Relaxed point defects in PbBiO2Cl (Cmcm)

Each is one defect in a periodic cell, named by the atoms that it adds and removes. Nearby atoms may have rearranged, and its site needn't be the most stable one. Unless it was free, the lattice is the bulk crystal's, which may come from another functional.

One interstitial Bi atom (Bi13Cl12O24Pb12, charge +3), loosely relaxed in r2SCAN:
61
Lattice="0 0 -11.1839 8.4732 -6.2508 -5.592 -8.4732 -6.2508 -5.592" pbc="T T T"
Bi 0.059 -11.393 -20.985
Cl 0.03 -9.345 -18.185
O -4.174 -6.31 -16.794
O -1.468 -6.313 -16.788
O 7.125 -6.241 -16.759
O 4.167 -6.242 -16.733
Bi 0.371 -11.317 -15.387
Cl 2.845 -9.472 -15.384
Cl -2.819 -8.805 -15.367
Pb -5.703 -7.63 -15.377
Pb 0.055 -7.625 -15.377
Pb 5.647 -7.622 -15.382
Bi -2.82 -5.327 -15.376
Bi 2.765 -5.132 -15.374
O -4.173 -6.317 -13.962
O -1.469 -6.307 -13.962
O 1.487 -6.253 -13.975
O -7.138 -6.246 -13.973
O 4.167 -6.238 -14.011
O 7.129 -6.249 -14.031
Pb 5.667 -4.844 -12.958
Cl 0.032 -9.343 -12.584
Bi 2.813 -7.335 -12.579
Pb -5.585 -4.937 -12.605
Pb -0.06 -4.924 -12.608
Cl 2.81 -3.111 -12.57
Cl -2.834 -2.997 -12.649
Bi -2.821 -7.397 -12.546
O -7.029 -6.296 -11.195
O -4.157 -6.265 -11.172
O -1.492 -6.257 -11.176
O 1.386 -6.282 -11.207
O 7.216 -6.073 -11.194
O 4.102 -6.177 -11.144
Cl -2.821 -9.479 -9.785
Cl 2.893 -9.375 -9.785
Pb -5.579 -7.646 -9.786
Pb -0.075 -7.636 -9.788
Bi 5.657 -5.308 -9.797
Bi -2.826 -5.149 -9.785
Bi 2.472 -5.088 -9.791
Cl -0.007 -3.249 -9.786
O -7.033 -6.285 -8.38
O -4.156 -6.274 -8.398
O -1.492 -6.255 -8.395
O 1.391 -6.289 -8.38
O 4.107 -6.115 -8.393
O 7.212 -6.109 -8.432
Bi -2.82 -7.393 -7.023
Bi 2.813 -7.318 -6.997
Pb -5.587 -4.941 -6.973
Pb -0.059 -4.923 -6.966
Cl 2.799 -3.108 -6.994
Bi 0.006 -1.068 -6.979
Cl -2.832 -2.996 -6.931
Pb 5.637 -4.841 -6.632
O -7.139 -6.268 -5.608
O 1.485 -6.239 -5.605
Cl -0.114 -3.087 -4.2
Pb -2.901 -2.142 -4.205
Bi -0.003 -1.074 -1.431

One interstitial Bi atom (Bi13Cl12O24Pb12, charge +2, atomic moments summing to 0.8 μB), relaxed in r2SCAN:
61
Lattice="0 0 -11.1839 8.4732 -6.2508 -5.592 -8.4732 -6.2508 -5.592" pbc="T T T"
Bi 0.052 -11.363 -20.974
Cl 0.071 -9.302 -18.197
O -4.197 -6.412 -16.828
O -1.441 -6.426 -16.821
O 4.171 -6.227 -16.743
Bi 0.373 -11.264 -15.383
Cl 2.878 -9.465 -15.38
Cl -2.826 -9.025 -15.373
Pb -5.717 -7.67 -15.378
Pb 0.074 -7.677 -15.379
Pb 5.653 -7.586 -15.382
Bi -2.819 -5.509 -15.379
Bi 2.784 -5.116 -15.382
O -7.116 -6.217 -13.984
O 1.477 -6.229 -13.989
O 4.173 -6.217 -14.019
O 7.139 -6.224 -14.021
O -4.199 -6.42 -13.936
O -1.446 -6.42 -13.931
Pb 5.658 -4.805 -12.905
Cl 0.078 -9.301 -12.566
Bi 2.786 -7.281 -12.573
Pb -5.567 -4.943 -12.601
Pb -0.084 -4.947 -12.607
Cl 2.745 -3.055 -12.602
Cl -2.821 -2.941 -12.594
Bi -2.827 -7.463 -12.512
O 3.94 -5.961 -11.269
O 7.346 -5.982 -11.267
O -6.982 -6.259 -11.19
O -4.15 -6.273 -11.182
O -1.509 -6.277 -11.176
O 1.324 -6.252 -11.191
Cl -2.825 -9.454 -9.787
Cl 2.861 -9.297 -9.791
Pb -5.598 -7.636 -9.788
Pb -0.058 -7.63 -9.787
Bi 5.64 -5.756 -9.79
Bi -2.831 -5.163 -9.788
Bi 2.434 -4.998 -9.793
Cl -0.063 -3.213 -9.79
O -6.983 -6.252 -8.388
O -4.148 -6.284 -8.4
O -1.509 -6.266 -8.392
O 1.328 -6.257 -8.392
O 7.344 -5.984 -8.315
O 3.94 -5.945 -8.303
Bi -2.825 -7.462 -7.061
Bi 2.786 -7.279 -7.007
Pb -5.568 -4.947 -6.975
Pb -0.083 -4.946 -6.971
Cl 2.752 -3.049 -6.974
Cl -2.822 -2.937 -6.989
Bi 0.043 -1.039 -6.985
Pb 5.654 -4.804 -6.674
O -7.118 -6.228 -5.59
O 1.475 -6.22 -5.596
O 7.135 -6.215 -5.559
Cl -0.036 -3.026 -4.198
Pb -2.825 -2.45 -4.199
Bi 0.04 -1.036 -1.411

One interstitial Pb atom (Bi12Cl12O24Pb13, charge +4), loosely relaxed in r2SCAN:
61
Lattice="0 0 -11.1839 8.4732 -6.2508 -5.592 -8.4732 -6.2508 -5.592" pbc="T T T"
Bi 0.063 -11.37 -20.969
Cl 0.15 -9.286 -18.211
O -4.166 -6.431 -16.784
O -1.474 -6.425 -16.78
O -7.123 -6.278 -16.763
O 1.473 -6.265 -16.782
Bi 0.365 -11.165 -15.367
Cl -2.822 -9.491 -15.383
Cl 2.892 -9.469 -15.37
Pb -5.743 -7.673 -15.368
Pb 0.091 -7.672 -15.384
Pb 5.651 -7.551 -15.383
Bi -2.823 -5.511 -15.38
Bi 2.762 -5.118 -15.386
O -4.167 -6.432 -13.976
O -1.479 -6.424 -13.977
O -7.126 -6.265 -13.975
O 1.474 -6.275 -13.998
O 4.156 -6.189 -14.006
O 7.137 -6.198 -14.006
Pb 5.647 -4.745 -12.935
Cl 0.149 -9.288 -12.558
Bi 2.806 -7.284 -12.582
Pb -5.583 -4.944 -12.607
Pb -0.069 -4.937 -12.621
Cl -2.827 -3.014 -12.634
Cl 2.682 -3.037 -12.609
Bi -2.823 -7.45 -12.49
O -4.159 -6.28 -11.183
O -1.495 -6.274 -11.182
O -7.074 -6.206 -11.184
O 1.425 -6.196 -11.212
O 4.084 -5.934 -11.196
O 7.211 -5.892 -11.214
Cl 2.892 -9.374 -9.786
Cl -2.822 -9.339 -9.79
Pb -5.637 -7.608 -9.785
Pb -0.012 -7.596 -9.791
Pb 5.656 -5.831 -9.792
Bi -2.828 -5.159 -9.787
Bi 2.471 -4.923 -9.799
Cl -0.066 -3.223 -9.798
O -4.153 -6.287 -8.394
O -1.49 -6.268 -8.391
O -7.069 -6.2 -8.367
O 1.428 -6.201 -8.387
O 4.086 -5.914 -8.383
O 7.221 -5.931 -8.385
Bi -2.817 -7.447 -7.084
Bi 2.805 -7.277 -7.009
Pb -5.575 -4.948 -6.957
Pb -0.065 -4.934 -6.967
Cl 2.687 -3.041 -6.96
Bi 0.009 -1.021 -6.97
Cl -2.826 -3.006 -6.947
Pb 5.648 -4.744 -6.651
O 4.159 -6.196 -5.576
O 7.139 -6.186 -5.579
Cl -0.108 -3.086 -4.196
Pb -2.855 -2.524 -4.196
Bi 0.017 -1.033 -1.408

One interstitial Pb atom (Bi12Cl12O24Pb13, charge +2), relaxed in r2SCAN:
61
Lattice="0 0 -11.1839 8.4732 -6.2508 -5.592 -8.4732 -6.2508 -5.592" pbc="T T T"
Bi 0.037 -11.406 -20.986
Cl -0.047 -9.372 -18.163
O 7.125 -6.286 -16.76
O 4.167 -6.288 -16.738
Bi 0.303 -11.444 -15.39
Cl 2.817 -9.453 -15.383
Cl -2.822 -8.561 -15.36
Pb 5.646 -7.668 -15.387
Pb -5.684 -7.581 -15.377
Pb 0.036 -7.578 -15.376
Bi -2.821 -5.197 -15.374
Bi 2.786 -5.148 -15.377
O 4.168 -6.283 -14.015
O 7.129 -6.298 -14.039
O -7.148 -6.231 -13.965
O -4.18 -6.22 -13.951
O -1.463 -6.213 -13.95
O 1.496 -6.241 -13.967
Pb 5.669 -4.927 -12.929
Cl -0.043 -9.359 -12.61
Bi 2.808 -7.382 -12.587
Bi -2.822 -7.333 -12.573
Pb -5.617 -4.916 -12.591
Pb -0.029 -4.909 -12.594
Cl -2.829 -3 -12.64
Cl 2.883 -3.117 -12.533
O -7.019 -6.362 -11.196
O 1.374 -6.341 -11.205
O -4.16 -6.232 -11.164
O -1.49 -6.229 -11.166
O 7.21 -6.214 -11.193
O 4.094 -6.279 -11.146
Cl -2.821 -9.564 -9.789
Cl 2.877 -9.381 -9.786
Pb 5.603 -8.074 -9.79
Pb -5.543 -7.659 -9.783
Pb -0.107 -7.653 -9.786
Bi 2.528 -5.199 -9.791
Bi -2.826 -5.123 -9.778
Pb 5.649 -5.029 -9.809
Cl 0.003 -3.213 -9.783
O 1.378 -6.35 -8.381
O -7.024 -6.343 -8.382
O -4.159 -6.244 -8.397
O -1.492 -6.232 -8.396
O 4.101 -6.234 -8.4
O 7.205 -6.241 -8.437
Bi 2.807 -7.375 -6.99
Bi -2.823 -7.34 -6.988
Pb -5.62 -4.92 -6.983
Pb -0.03 -4.91 -6.977
Cl 2.874 -3.127 -7.018
Bi 0.014 -1.127 -6.996
Cl -2.828 -3.002 -6.941
Pb 5.638 -4.928 -6.676
O -7.148 -6.254 -5.616
O -4.181 -6.215 -5.614
O -1.465 -6.221 -5.612
O 1.495 -6.232 -5.612
Cl -0.054 -3.126 -4.198
Bi 0.005 -1.129 -1.42

One interstitial Pb atom (Bi12Cl12O24Pb13, charge +3, atomic moments summing to 0.9 μB), loosely relaxed in r2SCAN:
61
Lattice="0 0 -11.1839 8.4732 -6.2508 -5.592 -8.4732 -6.2508 -5.592" pbc="T T T"
Bi 0.048 -11.338 -20.968
Cl 0.131 -9.289 -18.213
O -4.182 -6.489 -16.807
O -1.458 -6.498 -16.802
O -7.124 -6.239 -16.761
Bi 0.322 -11.159 -15.373
Cl -2.821 -9.592 -15.38
Cl 2.91 -9.463 -15.377
Pb -5.778 -7.679 -15.374
Pb 0.134 -7.683 -15.385
Pb 5.653 -7.532 -15.381
Bi -2.82 -5.641 -15.382
Bi 2.787 -5.093 -15.385
O -4.183 -6.493 -13.96
O -1.461 -6.493 -13.956
O -7.125 -6.232 -13.982
O 1.484 -6.243 -13.999
O 4.172 -6.171 -14.008
O 7.134 -6.177 -14.006
Pb 5.652 -4.728 -12.867
Cl 0.131 -9.294 -12.553
Bi 2.819 -7.239 -12.568
Pb -5.582 -4.942 -12.603
Pb -0.072 -4.947 -12.615
Cl -2.822 -2.966 -12.607
Cl 2.691 -3.042 -12.618
Bi -2.828 -7.48 -12.464
O -4.156 -6.267 -11.185
O -1.503 -6.271 -11.181
O -7.047 -6.184 -11.183
O 1.39 -6.18 -11.2
O 4.02 -5.875 -11.244
O 7.268 -5.869 -11.245
Cl -2.826 -9.34 -9.789
Cl 2.869 -9.319 -9.79
Pb -5.65 -7.588 -9.786
Pb -0.004 -7.583 -9.791
Pb 5.644 -6.083 -9.784
Bi -2.829 -5.147 -9.789
Bi 2.492 -4.903 -9.797
Cl -0.09 -3.211 -9.792
O -4.153 -6.276 -8.398
O -1.501 -6.261 -8.391
O -7.045 -6.18 -8.378
O 1.391 -6.183 -8.394
O 4.013 -5.857 -8.332
O 7.273 -5.884 -8.33
Bi -2.824 -7.48 -7.114
Bi 2.817 -7.236 -7.019
Pb -5.579 -4.945 -6.967
Pb -0.068 -4.942 -6.972
Cl -2.821 -2.967 -6.98
Cl 2.693 -3.035 -6.958
Bi 0.008 -0.987 -6.968
Pb 5.657 -4.726 -6.709
O 1.481 -6.234 -5.595
O 4.173 -6.181 -5.572
O 7.133 -6.166 -5.568
Cl -0.058 -3.048 -4.196
Pb -2.832 -2.728 -4.201
Bi 0.01 -0.99 -1.413

One interstitial Pb atom (Bi12Cl12O24Pb13, charge +1, atomic moments summing to 0.7 μB), relaxed in r2SCAN:
61
Lattice="0 0 -11.1839 8.4732 -6.2508 -5.592 -8.4732 -6.2508 -5.592" pbc="T T T"
Bi -0.029 -11.397 -20.984
Cl -0.094 -9.364 -18.121
O 7.09 -6.305 -16.768
O 4.152 -6.315 -16.746
Bi 0.285 -11.518 -15.394
Cl 2.824 -9.378 -15.378
Cl -2.898 -8.33 -15.367
Pb 5.636 -7.707 -15.387
Pb -5.739 -7.52 -15.381
Pb 0.013 -7.536 -15.375
Bi 2.779 -5.166 -15.375
Bi -2.84 -5.091 -15.376
O 1.488 -6.259 -13.97
O 4.15 -6.314 -14.007
O 7.089 -6.319 -14.027
O -7.196 -6.213 -13.97
O -4.206 -6.143 -13.944
O -1.481 -6.133 -13.942
Pb 5.614 -5.039 -12.85
Cl -0.09 -9.364 -12.636
Bi 2.783 -7.456 -12.585
Bi -2.825 -7.263 -12.567
Pb -5.656 -4.917 -12.58
Pb 0.014 -4.91 -12.566
Cl -2.829 -3.062 -12.604
Cl 2.906 -3.136 -12.522
O -7.002 -6.456 -11.231
O 1.419 -6.384 -11.208
O 4.13 -6.412 -11.188
O 7.221 -6.313 -11.198
O -4.154 -6.19 -11.159
O -1.471 -6.208 -11.155
Cl -2.827 -9.621 -9.795
Cl 2.8 -9.443 -9.787
Pb 5.64 -7.819 -9.785
Pb -5.529 -7.67 -9.786
Pb -0.068 -7.634 -9.785
Bi 2.726 -5.288 -9.787
Bi -2.809 -5.085 -9.781
Pb 5.806 -4.621 -9.792
Cl 0.003 -3.143 -9.789
O 1.42 -6.394 -8.373
O 4.13 -6.395 -8.374
O 7.222 -6.342 -8.427
O -4.151 -6.205 -8.413
O -1.473 -6.205 -8.406
O -7.004 -6.432 -8.349
Cl 2.905 -3.147 -7.054
Bi 2.78 -7.455 -6.987
Bi -2.824 -7.269 -6.995
Pb -5.655 -4.918 -7
Pb 0.013 -4.909 -7.003
Cl -2.826 -3.063 -6.98
Bi 0.009 -1.179 -7.005
Pb 5.591 -5.03 -6.733
O 1.489 -6.252 -5.607
O -7.191 -6.225 -5.609
O -4.202 -6.138 -5.629
O -1.477 -6.141 -5.619
Cl 0.04 -3.2 -4.197
Bi 0.008 -1.174 -1.408

O in place of one Cl atom (Bi12Cl11O25Pb12, charge -1), loosely relaxed in r2SCAN:
60
Lattice="0 0 -11.1839 8.4732 -6.2508 -5.592 -8.4732 -6.2508 -5.592" pbc="T T T"
Bi -0.016 -11.379 -20.975
Cl 0.001 -9.352 -18.175
O -4.172 -6.238 -16.763
O 4.181 -6.235 -16.73
Bi -0.008 -11.33 -15.389
Cl 2.867 -9.491 -15.38
Cl -2.799 -9.358 -15.38
Pb -5.642 -7.548 -15.38
Pb 0.022 -7.471 -15.378
Pb 5.629 -7.537 -15.38
Bi -2.784 -5.114 -15.383
Bi 2.795 -5.104 -15.381
O -7.145 -6.23 -13.986
O -4.184 -6.235 -13.997
O -1.512 -6.247 -14.006
O 1.543 -6.24 -14.001
O 4.206 -6.216 -14.023
O 7.13 -6.239 -13.992
Cl 0.002 -9.355 -12.615
Bi -2.815 -7.353 -12.632
Bi 2.869 -7.364 -12.628
Pb -5.636 -4.898 -12.599
Pb 5.589 -4.898 -12.562
Cl -2.8 -3.094 -12.554
Cl 2.809 -3.039 -12.565
Pb 0.026 -4.774 -12.168
O 4.17 -6.253 -11.262
O 1.49 -6.373 -11.229
O -1.499 -6.303 -11.184
O -7.137 -6.219 -11.187
O -4.165 -6.236 -11.196
O 7.132 -6.194 -11.191
O 0.444 -4.228 -9.864
Cl 2.824 -9.462 -9.792
Cl -2.842 -9.39 -9.794
Pb -0.021 -7.656 -9.801
Pb -5.657 -7.56 -9.795
Pb 5.537 -7.497 -9.793
Bi -2.817 -5.164 -9.788
Bi 2.507 -5.041 -9.797
O 1.475 -6.379 -8.383
O -1.494 -6.311 -8.408
O -7.14 -6.203 -8.395
O -4.159 -6.249 -8.381
O 7.129 -6.195 -8.407
O 4.165 -6.256 -8.309
Pb 0.016 -4.853 -7.292
Bi -2.811 -7.357 -6.959
Bi 2.852 -7.359 -6.967
Pb -5.636 -4.903 -6.983
Pb 5.582 -4.902 -7.022
Cl -2.793 -3.086 -7.028
Cl 2.795 -3.038 -7.021
Bi -0.017 -1.07 -6.958
O -7.149 -6.245 -5.597
O -1.489 -6.211 -5.621
O 1.507 -6.174 -5.641
O 7.122 -6.227 -5.609
Cl -0.002 -3.032 -4.226
Bi -0.023 -1.064 -1.45

O in place of one Bi atom (Bi11Cl12O25Pb12, charge +1), loosely relaxed in r2SCAN:
60
Lattice="0 0 -11.1839 8.4732 -6.2508 -5.592 -8.4732 -6.2508 -5.592" pbc="T T T"
O -0.006 -12.207 -20.344
Cl 0.014 -9.135 -18.148
O -4.151 -6.279 -16.758
O 4.175 -6.261 -16.742
Cl -2.845 -9.477 -15.451
Pb -5.663 -7.566 -15.52
Pb 5.671 -7.538 -15.514
Bi -0.001 -11.343 -15.396
Cl 2.884 -9.418 -15.419
Pb 0.004 -7.56 -15.405
Bi -2.866 -5.132 -15.379
Bi 2.873 -5.129 -15.369
O -7.352 -6.359 -14.01
O 1.564 -6.252 -13.998
O 7.321 -6.331 -14.032
O -4.277 -6.225 -13.997
O -1.553 -6.238 -14.004
O 4.284 -6.231 -13.982
Cl -0.011 -9.157 -12.697
Bi 2.859 -7.357 -12.58
Bi -2.868 -7.347 -12.585
Pb -0.002 -4.956 -12.562
Pb -5.62 -4.879 -12.531
Pb 5.613 -4.881 -12.51
Cl -2.921 -3.168 -12.543
Cl 2.94 -3.185 -12.54
O -7.13 -6.31 -11.202
O -1.497 -6.268 -11.208
O 1.489 -6.271 -11.205
O 7.123 -6.291 -11.2
O -4.182 -6.183 -11.174
O 4.172 -6.195 -11.179
Cl -0.008 -3.258 -9.862
Cl -2.907 -9.248 -9.815
Cl 2.895 -9.243 -9.774
Pb -0.001 -7.717 -9.829
Bi -2.777 -5.122 -9.787
Bi 2.772 -5.124 -9.783
Pb -5.587 -7.553 -9.724
Pb 5.582 -7.551 -9.708
O -1.457 -6.272 -8.423
O 1.454 -6.289 -8.421
O -7.144 -6.134 -8.421
O 7.148 -6.143 -8.424
O -4.144 -6.192 -8.346
O 4.142 -6.173 -8.336
Bi -2.778 -7.356 -7.017
Bi 2.784 -7.351 -7.006
Pb 0.003 -4.95 -7.049
Pb -5.694 -4.938 -6.953
Cl -2.752 -2.94 -6.978
Cl 2.736 -2.929 -6.952
Pb 5.704 -4.929 -6.949
Bi -0.009 -1.371 -6.663
O -6.936 -6.376 -5.764
O 6.96 -6.36 -5.756
O -1.498 -6.198 -5.624
O 1.51 -6.178 -5.617
Cl -0.015 -3.045 -4.257
Bi 0.006 -1.038 -1.366

O in place of one Bi atom (Bi11Cl12O25Pb12, charge +3, atomic moments summing to 1.7 μB), loosely relaxed in r2SCAN:
60
Lattice="0 0 -11.1839 8.4732 -6.2508 -5.592 -8.4732 -6.2508 -5.592" pbc="T T T"
O 0.022 -12.119 -20.31
Cl 0.006 -8.932 -17.5
O -4.103 -6.253 -16.755
O -1.436 -6.223 -16.738
Cl 2.951 -9.377 -15.45
Pb -5.655 -7.607 -15.539
Pb 5.636 -7.579 -15.522
Bi -0.012 -11.388 -15.425
Cl -2.915 -9.526 -15.41
Pb 0.006 -7.172 -15.397
Bi -2.899 -5.079 -15.363
Bi 2.901 -5.064 -15.371
O -1.476 -6.251 -14.061
O 1.48 -6.251 -14.062
O -7.339 -6.263 -14.02
O 7.382 -6.267 -14.019
O 4.195 -6.191 -13.958
O -4.186 -6.178 -13.935
Cl -0.002 -8.97 -13.387
Bi -2.892 -7.368 -12.571
Bi 2.876 -7.366 -12.587
Pb -5.572 -4.871 -12.484
Pb -0.013 -4.893 -12.468
Pb 5.58 -4.889 -12.486
Cl -2.93 -3.164 -12.521
Cl 2.939 -3.216 -12.528
O 7.122 -6.36 -11.224
O -7.111 -6.342 -11.223
O -1.501 -6.272 -11.211
O 1.487 -6.262 -11.22
O -4.186 -6.232 -11.156
O 4.177 -6.239 -11.159
Cl -2.889 -9.396 -9.836
Pb -0.004 -7.648 -9.832
Bi -2.828 -5.145 -9.762
Bi 2.81 -5.139 -9.78
Cl -0.001 -3.226 -9.849
Cl 2.877 -9.302 -9.731
Pb -5.622 -7.586 -9.72
Pb 5.615 -7.609 -9.75
O -1.466 -6.288 -8.393
O 1.472 -6.3 -8.401
O -7.177 -6.192 -8.445
O 7.1 -6.18 -8.445
O -4.156 -6.251 -8.349
O 4.166 -6.226 -8.333
Pb -0.002 -4.913 -7.126
Bi -2.822 -7.376 -7.005
Bi 2.799 -7.382 -6.999
Pb 5.67 -5.031 -7.003
Cl -2.763 -2.971 -6.994
Pb -5.716 -4.943 -6.949
Cl 2.83 -3.077 -6.943
Bi 0.016 -1.383 -6.685
O -6.937 -6.446 -5.784
O 6.95 -6.342 -5.783
O 1.448 -6.207 -5.556
O 4.128 -6.23 -5.593
Cl -0.006 -3.094 -4.295
Bi 0.01 -1.057 -1.386

O in place of one Bi atom (Bi11Cl12O25Pb12, charge -1), loosely relaxed in r2SCAN:
60
Lattice="0 0 -11.1839 8.4732 -6.2508 -5.592 -8.4732 -6.2508 -5.592" pbc="T T T"
O 0.019 -12.099 -20.306
Cl -0.004 -9.129 -18.162
O 4.156 -6.259 -16.744
O -4.144 -6.243 -16.75
Pb -5.708 -7.592 -15.519
Pb 5.736 -7.573 -15.518
Bi -0.015 -11.337 -15.412
Cl -2.819 -9.424 -15.445
Cl 2.817 -9.411 -15.442
Pb 0.003 -7.556 -15.401
Bi -2.863 -5.117 -15.371
Bi 2.874 -5.121 -15.373
O -7.3 -6.35 -13.97
O 1.549 -6.261 -14.002
O 7.332 -6.339 -13.966
O -4.25 -6.21 -13.973
O -1.542 -6.249 -13.994
O 4.256 -6.207 -13.966
Cl -0.009 -9.168 -12.682
Bi -2.889 -7.34 -12.589
Bi 2.889 -7.345 -12.591
Pb 0.002 -4.959 -12.573
Pb -5.687 -4.885 -12.591
Pb 5.682 -4.883 -12.59
Cl -2.907 -3.214 -12.563
Cl 2.912 -3.23 -12.571
O -7.138 -6.289 -11.202
O -1.513 -6.267 -11.195
O 1.507 -6.264 -11.203
O 7.122 -6.297 -11.207
O -4.207 -6.196 -11.172
O 4.198 -6.205 -11.165
Cl 0.002 -3.257 -9.859
Cl -2.904 -9.27 -9.761
Cl 2.886 -9.274 -9.759
Pb -0.004 -7.678 -9.807
Bi -2.82 -5.129 -9.785
Bi 2.811 -5.133 -9.784
Pb -5.634 -7.527 -9.723
Pb 5.625 -7.536 -9.726
O 7.134 -6.138 -8.458
O -1.475 -6.258 -8.413
O 1.469 -6.278 -8.418
O -4.165 -6.199 -8.351
O -7.161 -6.117 -8.448
O 4.156 -6.192 -8.347
Bi -2.806 -7.333 -6.99
Bi 2.808 -7.341 -6.99
Pb 0.002 -4.948 -7.025
Cl -2.747 -2.974 -6.953
Pb -5.736 -4.915 -6.925
Pb 5.735 -4.912 -6.929
Cl 2.752 -2.956 -6.942
Bi 0.002 -1.303 -6.766
O -6.931 -6.43 -5.801
O 6.968 -6.385 -5.786
O -1.483 -6.196 -5.609
O 1.494 -6.189 -5.617
Cl -0.001 -3.161 -4.224
Bi -0.002 -1.062 -1.384

O in place of one Bi atom (Bi11Cl12O25Pb12, charge -3), loosely relaxed in r2SCAN:
60
Lattice="0 0 -11.1839 8.4732 -6.2508 -5.592 -8.4732 -6.2508 -5.592" pbc="T T T"
Cl -0.008 -9.151 -18.142
O -6.84 -6.594 -17.006
O 7.042 -6.8 -16.829
O -1.459 -6.242 -16.761
O 1.535 -6.233 -16.757
Bi -0.026 -11.31 -15.389
Cl -2.788 -9.368 -15.377
Cl 2.77 -9.383 -15.359
Pb 0.022 -7.563 -15.361
Bi -2.806 -5.101 -15.366
Bi 2.856 -5.1 -15.365
Pb -5.739 -7.595 -15.346
Pb 5.658 -7.635 -15.213
O -4.143 -6.2 -13.99
O -1.476 -6.223 -13.961
O 1.486 -6.224 -13.96
O 4.143 -6.228 -13.964
O -6.993 -6.412 -13.878
O 6.95 -6.432 -13.824
Pb 5.75 -4.951 -12.657
Pb -5.774 -4.932 -12.712
Cl -0.002 -9 -12.603
Bi -2.848 -7.319 -12.583
Bi 2.817 -7.343 -12.562
Pb 0.002 -4.923 -12.559
Cl 2.832 -3.258 -12.634
Cl -2.822 -3.2 -12.587
O -0.901 -11.651 -11.275
O -1.513 -6.256 -11.152
O -7.178 -6.157 -11.183
O -4.214 -6.201 -11.194
O 4.194 -6.249 -11.177
O 1.491 -6.255 -11.148
O 7.137 -6.187 -11.138
Cl 2.889 -9.254 -9.783
Cl -2.934 -9.19 -9.779
Pb -0.007 -7.653 -9.753
Pb -5.687 -7.494 -9.818
Pb 5.703 -7.524 -9.752
Bi 2.858 -5.164 -9.758
Bi -2.856 -5.137 -9.769
Cl 0.027 -3.324 -9.743
O -7.131 -6.135 -8.463
O 1.519 -6.285 -8.359
O 4.201 -6.263 -8.387
O -4.2 -6.231 -8.362
O -1.502 -6.242 -8.372
O 7.155 -6.193 -8.384
Bi 0.004 -1.085 -7.061
Bi -2.837 -7.339 -6.961
Pb 0.028 -4.933 -6.98
Bi 2.911 -7.341 -6.944
Pb -5.746 -4.966 -6.868
Pb 5.79 -4.812 -6.92
Cl -2.832 -3.223 -6.928
Cl 2.817 -3.179 -6.917
O -4.117 -6.203 -5.562
O 4.232 -6.197 -5.552
Cl 0.028 -3.301 -4.187
Bi 0.118 -1.152 -1.46

O in place of one Bi atom (Bi11Cl12O25Pb12, charge -5), relaxed in r2SCAN:
60
Lattice="0 0 -11.1839 8.4732 -6.2508 -5.592 -8.4732 -6.2508 -5.592" pbc="T T T"
Cl -0.009 -9.211 -18.163
O 6.99 -6.468 -16.965
O -6.966 -6.775 -16.931
O -4.189 -6.158 -16.688
Bi -0.01 -11.28 -15.354
Cl -2.809 -9.436 -15.397
Cl 2.777 -9.357 -15.366
Pb 5.807 -7.556 -15.378
Pb -0.023 -7.549 -15.44
Bi -2.809 -5.085 -15.369
Bi 2.805 -5.113 -15.371
Pb -5.706 -7.673 -15.334
O -1.494 -6.261 -13.997
O 1.497 -6.307 -14.007
O -4.155 -6.158 -13.979
O 4.171 -6.202 -13.992
O -6.925 -6.538 -13.788
O 7.018 -6.415 -13.839
Cl -0.198 -8.966 -12.853
Pb -5.788 -4.962 -12.681
Pb 5.765 -4.936 -12.672
Bi 2.912 -7.378 -12.628
Bi -2.915 -7.323 -12.58
Cl 2.827 -3.314 -12.624
Cl -2.81 -3.188 -12.589
Pb -0.008 -5.075 -12.495
O 1.57 -6.362 -11.219
O 4.261 -6.285 -11.197
O -4.315 -6.242 -11.204
O -1.636 -6.232 -11.219
O 7.17 -6.138 -11.169
O -7.174 -6.171 -11.119
O 0.739 -10.432 -10.373
Pb 0.094 -8.509 -9.882
Cl -2.913 -9.319 -9.781
Pb 5.751 -7.514 -9.793
Bi 2.838 -5.244 -9.797
Bi -2.915 -5.15 -9.779
Cl 0 -3.255 -9.789
Pb -5.748 -7.468 -9.702
Cl 3.23 -9.041 -9.603
O -4.237 -6.282 -8.462
O -7.256 -6.153 -8.353
O 4.25 -6.233 -8.364
O 7.109 -6.135 -8.435
O 1.567 -6.278 -8.343
O -1.621 -6.126 -8.299
Pb -0.008 -4.976 -7.089
Bi 2.886 -7.337 -6.964
Bi -2.949 -7.24 -6.98
Bi -0.005 -1.114 -7.005
Pb 5.765 -4.943 -6.897
Cl 2.839 -3.219 -6.897
Cl -2.853 -3.118 -6.934
Pb -6.295 -4.74 -6.315
O -1.494 -6.203 -5.591
O 1.489 -6.229 -5.6
O 4.171 -6.197 -5.552
Cl 0.019 -3.342 -4.18
Bi -0.05 -1.197 -1.423
